Relaxed surfaces of HfNi2Zn3 (P6/mmm)

Miller indices refer to the conventional cell with roughly a = 4.8 Å, c = 4.1 Å. A slab's termination, or an adsorbate's site, needn't be the most stable one. Unless it was free, the lattice is the bulk crystal's, which may come from another functional.

A (11-20) slab (5 Hf, 10 Ni and 15 Zn atoms), relaxed in r2SCAN with the first 12 atoms held:
30
Lattice="4.0673 0 0 0 8.4 0 0 0 25.9119" pbc="T T F"
Zn 2.034 2.1 11.137
Zn 2.034 6.3 11.137
Hf 0 0 12.35
Ni 0 2.8 12.35
Zn 2.034 4.2 12.35
Ni 0 5.6 12.35
Zn 2.034 2.1 13.562
Zn 2.034 6.3 13.562
Zn 2.034 0 14.775
Ni 0 1.4 14.775
Hf 0 4.2 14.775
Ni 0 7 14.775
Zn 2.034 4.2 7.413
Ni 0 2.925 7.782
Ni 0 5.475 7.782
Hf 0 0 7.882
Zn 2.034 1.95 8.48
Zn 2.034 6.45 8.48
Zn 2.034 0 10.028
Ni 0 1.408 9.952
Hf 0 4.2 10.016
Ni 0 6.992 9.952
Zn 2.034 2.297 15.964
Zn 2.034 6.103 15.964
Hf 0 0 16.961
Ni 0 2.771 17.221
Ni 0 5.629 17.221
Zn 2.034 4.2 17.664
Zn 2.034 1.554 18.323
Zn 2.034 6.846 18.323

A (11-20) slab (10 Hf, 20 Ni and 30 Zn atoms), relaxed in r2SCAN with the first 16 atoms held:
60
Lattice="4.0673 0 0 0 16.7999 0 0 0 27.1243" pbc="T T F"
Zn 2.034 2.1 12.35
Zn 2.034 6.3 12.35
Zn 2.034 10.5 12.35
Zn 2.034 14.7 12.35
Zn 2.034 0 13.562
Ni 0 1.4 13.562
Hf 0 4.2 13.562
Ni 0 7 13.562
Zn 2.034 8.4 13.562
Ni 0 9.8 13.562
Hf 0 12.6 13.562
Ni 0 15.4 13.562
Zn 2.034 2.1 14.775
Zn 2.034 6.3 14.775
Zn 2.034 10.5 14.775
Zn 2.034 14.7 14.775
Zn 2.034 11.07 7.586
Zn 2.034 14.124 7.579
Zn 2.034 8.413 8.403
Zn 2.034 16.783 8.417
Ni 0 9.845 8.706
Ni 0 15.348 8.702
Ni 0 1.236 8.944
Ni 0 7.171 8.959
Hf 0 12.598 8.971
Hf 0 4.21 9.091
Zn 2.034 2.181 9.688
Zn 2.034 6.217 9.683
Zn 2.034 10.375 9.95
Zn 2.034 14.816 9.947
Ni 0 2.78 11.139
Ni 0 5.62 11.147
Zn 2.034 12.6 11.143
Zn 2.034 4.2 11.199
Hf 0 8.407 11.18
Ni 0 11.183 11.163
Ni 0 14.013 11.154
Hf 0 16.795 11.15
Zn 2.034 4.227 15.948
Zn 2.034 12.573 15.949
Hf 0 16.795 15.899
Ni 0 2.823 15.988
Ni 0 5.645 15.999
Hf 0 8.405 15.985
Ni 0 11.16 16.002
Ni 0 13.978 15.99
Zn 2.034 6.526 17.158
Zn 2.034 10.278 17.159
Zn 2.034 2.309 17.489
Zn 2.034 14.5 17.48
Ni 0 1.26 18.101
Hf 0 4.277 18.127
Hf 0 12.527 18.128
Ni 0 15.54 18.107
Zn 2.034 0.001 18.418
Ni 0 7.001 18.416
Ni 0 9.799 18.413
Zn 2.034 8.402 18.881
Zn 2.034 5.864 19.525
Zn 2.034 10.944 19.525

A (10-10) slab (4 Hf, 8 Ni and 12 Zn atoms), relaxed in r2SCAN with the first 12 atoms held:
24
Lattice="4.0673 0 0 0 4.8497 0 0 0 30.3999" pbc="T T F"
Ni 0 0 11.7
Zn 2.034 1.212 12.4
Zn 2.034 3.637 12.4
Ni 0 2.425 13.1
Hf 0 0 14.5
Zn 2.034 2.425 14.5
Ni 0 2.425 15.9
Zn 2.034 1.212 16.6
Zn 2.034 3.637 16.6
Ni 0 0 17.3
Zn 2.034 0 18.7
Hf 0 2.425 18.7
Ni 0 2.425 7.948
Zn 2.034 1.212 8.072
Zn 2.034 3.638 8.072
Ni 0 0 8.878
Zn 2.034 0 10.256
Hf 0 2.425 10.388
Ni 0 0 20.09
Zn 2.034 1.233 20.798
Zn 2.034 3.617 20.798
Ni 0 2.425 21.577
Hf 0 0 22.584
Zn 2.034 2.425 23.062

A (11-21) slab (10 Hf, 20 Ni and 30 Zn atoms), relaxed in r2SCAN:
60
Lattice="6.3295 0 0 -1.5113 12.5685 0 0 0 25.414" pbc="T T F"
Zn -1.021 12.061 7.577
Zn 3.267 11.029 8.32
Zn 1.286 1.638 8.369
Zn 4.405 5.159 8.509
Zn 0.196 7.594 8.456
Ni 0.053 3.845 8.715
Ni 1.821 5.877 8.73
Ni -0.916 9.936 8.655
Ni 1.094 12.188 8.67
Hf 4.625 1.565 8.844
Hf 3.631 7.923 8.87
Zn 2.439 3.605 9.235
Zn 1.388 9.855 9.429
Ni 2.697 1.462 10.541
Zn 0.526 2.529 10.621
Ni 4.507 3.504 10.557
Ni 1.82 7.712 10.645
Zn -0.391 8.707 10.638
Ni 3.646 9.761 10.624
Zn 2.455 11.84 10.59
Hf -0.787 11.938 10.603
Zn 3.133 5.523 10.676
Hf -0.023 5.639 10.686
Zn 4.919 1.3 11.663
Zn 4.067 7.569 11.754
Zn 3.021 0.179 12.655
Ni 0.803 1.234 12.674
Hf 2.614 3.296 12.707
Zn 5.778 3.296 12.707
Ni 4.424 5.357 12.74
Ni -0.004 7.506 12.739
Hf 1.858 9.58 12.707
Zn 5.023 9.58 12.707
Ni 3.72 11.654 12.675
Zn 2.206 6.413 12.759
Zn -0.351 11.591 13.66
Zn 0.308 5.292 13.751
Hf 5.251 0.953 14.728
Zn 2.094 1.069 14.738
Zn 4.701 4.063 14.793
Hf 4.503 7.222 14.811
Zn 1.261 7.32 14.824
Ni 0.07 9.399 14.79
Zn 4.107 10.453 14.776
Ni 1.896 11.448 14.769
Ni 0.72 3.088 14.857
Ni 2.53 5.129 14.873
Zn 2.328 9.305 15.985
Zn 2.788 2.986 16.179
Hf 0.085 11.237 16.544
Hf 0.602 5.026 16.57
Ni 3.406 0.714 16.684
Ni 5.175 2.746 16.699
Ni 2.622 6.972 16.744
Ni 4.632 9.224 16.759
Zn 0.822 1.433 16.905
Zn 3.942 4.953 17.045
Zn 3.52 11.566 16.958
Zn 0.449 8.132 17.094
Zn 4.737 7.099 17.837

A (21-30) slab (14 Hf, 28 Ni and 42 Zn atoms), relaxed in r2SCAN with the first 32 atoms held:
84
Lattice="4.0673 0 0 0 25.6623 0 0 0 26.1121" pbc="T T F"
Ni 0 10.998 11.204
Ni 0 23.829 11.204
Zn 2.034 3.208 11.469
Zn 2.034 9.623 11.469
Zn 2.034 16.039 11.469
Zn 2.034 22.455 11.469
Ni 0 8.249 11.733
Ni 0 21.08 11.733
Hf 0 5.499 12.262
Zn 2.034 11.915 12.262
Hf 0 18.33 12.262
Zn 2.034 24.746 12.262
Ni 0 2.75 12.791
Ni 0 15.581 12.791
Zn 2.034 1.375 13.056
Zn 2.034 7.79 13.056
Zn 2.034 14.206 13.056
Zn 2.034 20.622 13.056
Ni 0 0 13.321
Ni 0 12.831 13.321
Zn 2.034 3.666 13.85
Hf 0 10.082 13.85
Zn 2.034 16.497 13.85
Hf 0 22.913 13.85
Ni 0 7.332 14.379
Ni 0 20.163 14.379
Zn 2.034 5.957 14.644
Zn 2.034 12.373 14.644
Zn 2.034 18.788 14.644
Zn 2.034 25.204 14.644
Ni 0 4.583 14.908
Ni 0 17.414 14.908
Zn 2.034 23.134 7.671
Zn 2.034 0.171 7.869
Hf 0 17.474 7.908
Zn 2.034 13.304 8.24
Zn 2.034 19.999 8.186
Zn 2.034 7.275 8.312
Ni 0 14.622 8.333
Ni 0 1.419 8.368
Ni 0 24.525 8.521
Ni 0 12.132 8.817
Zn 2.034 15.703 8.835
Zn 2.034 2.492 9.027
Hf 0 21.923 9.287
Hf 0 9.151 9.373
Zn 2.034 4.956 9.618
Zn 2.034 11.227 9.617
Ni 0 19.285 9.589
Ni 0 6.44 9.654
Zn 2.034 17.928 9.903
Zn 2.034 24.347 9.862
Ni 0 3.555 10.104
Ni 0 16.526 10.167
Hf 0 0.847 10.737
Zn 2.034 20.152 10.696
Zn 2.034 7.17 10.763
Hf 0 13.765 10.759
Hf 0 1.871 15.355
Hf 0 14.673 15.424
Zn 2.034 21.187 15.377
Zn 2.034 8.212 15.518
Ni 0 11.944 15.951
Ni 0 24.747 15.984
Zn 2.034 10.528 16.124
Zn 2.034 16.819 16.233
Zn 2.034 4.409 16.487
Ni 0 9.157 16.502
Ni 0 21.912 16.504
Zn 2.034 23.354 16.49
Hf 0 6.474 16.743
Hf 0 19.201 16.787
Zn 2.034 0.075 17.094
Zn 2.034 12.84 17.216
Ni 0 3.584 17.319
Ni 0 16.554 17.56
Ni 0 1.153 17.713
Ni 0 13.855 17.835
Zn 2.034 20.965 17.839
Zn 2.034 2.419 17.949
Zn 2.034 8.861 18.029
Zn 2.034 15.196 18.13
Hf 0 10.991 18.214
Zn 2.034 17.946 18.431

A (21-31) slab (7 Hf, 14 Ni and 21 Zn atoms), relaxed in r2SCAN with the first 14 atoms held:
42
Lattice="6.3295 0 0 -2.9602 8.851 0 0 0 24.8587" pbc="T T F"
Ni 0.756 3.45 10.951
Zn 4.849 2.432 11.197
Ni 2.614 1.415 11.443
Zn 2.991 3.804 11.936
Zn -1.653 8.23 11.936
Hf 1.511 8.23 11.936
Ni 3.369 6.194 12.429
Zn 1.133 5.176 12.676
Ni -1.102 4.158 12.922
Hf 0.756 2.122 13.415
Zn 3.92 2.122 13.415
Zn -0.724 6.547 13.415
Ni 2.614 0.086 13.908
Zn -2.582 7.919 14.155
Zn 2.945 0.247 7.491
Zn -1.3 4.566 7.498
Hf -2.887 8.8 7.886
Zn 2.969 5.655 8.05
Ni -1.225 6.858 8.131
Ni 0.768 4.699 8.621
Zn -0.493 2.656 8.748
Zn 1.122 7.136 8.77
Hf 2.541 2.698 9.18
Ni 4.48 0.691 9.417
Zn -0.648 8.487 9.808
Ni 3.342 7.515 9.974
Zn 2.087 5.521 10.429
Zn 0.364 1.076 10.501
Hf -1.098 5.467 10.491
Ni 1.51 6.943 14.393
Hf 3.379 4.937 14.797
Zn 0.22 4.757 14.863
Zn 4.864 0.45 15.04
Ni 5.157 2.868 15.414
Ni 0.822 0.775 15.763
Zn 2.956 1.851 15.857
Hf -0.336 7.587 16.071
Zn 3.054 7.33 16.514
Zn 0.933 3.074 16.631
Ni 1.423 5.571 16.674
Ni 3.194 3.962 17.008
Zn -0.981 4.92 17.041
